Relaxed crystal structures

K2Zn(CO3)2 (R-3m), relaxed in r2SCAN:
{"group": "R-3m", "cell": {"a": 5.153, "c": 17.238}, "sites": [["K", "6c", 0, 0, 0.2098], ["Zn", "3a", 0, 0, 0], ["C", "6c", 0, 0, 0.4045], ["O", "18h", 0.1889, 0.3778, 0.0732]]}

K2Zn(CO3)2 (C2/m), relaxed in r2SCAN:
{"group": "C2/m", "cell": {"a": 8.877, "b": 5.189, "c": 6.604, "beta": 119.85}, "sites": [["K", "4i", 0.2146, 0, 0.6323], ["Zn", "2a", 0, 0, 0], ["C", "4i", 0.3951, 0, 0.2124], ["O", "4i", 0.2594, 0, 0.2387], ["O", "8j", 0.4645, 0.2157, 0.208]]}

K2Zn(CO3)2 (C2/m), relaxed in r2SCAN:
{"group": "C2/m", "cell": {"a": 9.012, "b": 5.115, "c": 6.327, "beta": 115.03}, "sites": [["K", "4i", 0.2054, 0, 0.6342], ["Zn", "2a", 0, 0, 0], ["C", "4i", 0.416, 0, 0.2115], ["O", "4i", 0.2686, 0, 0.191], ["O", "8j", 0.4942, 0.2177, 0.2304]]}

K2Ca(CO3)2 (P-3m1), relaxed in r2SCAN:
{"group": "P-3m1", "cell": {"a": 5.51, "c": 6.192}, "sites": [["K", "2d", "1/3", "2/3", 0.6884], ["Ca", "1a", 0, 0, 0], ["C", "2d", "1/3", "2/3", 0.2109], ["O", "6i", 0.1985, 0.8015, 0.2147]]}

K2Zn(CO3)2 (P-4), relaxed in r2SCAN:
{"group": "P-4", "cell": {"a": 5.183, "c": 7.479}, "sites": [["Zn", "1a", 0, 0, 0], ["K", "1b", 0, 0, 0.5], ["K", "1c", 0.5, 0.5, 0], ["C", "2g", 0, 0.5, 0.2358], ["O", "2g", 0, 0.5, 0.4014], ["O", "4h", 0.0797, 0.299, 0.1437]]}
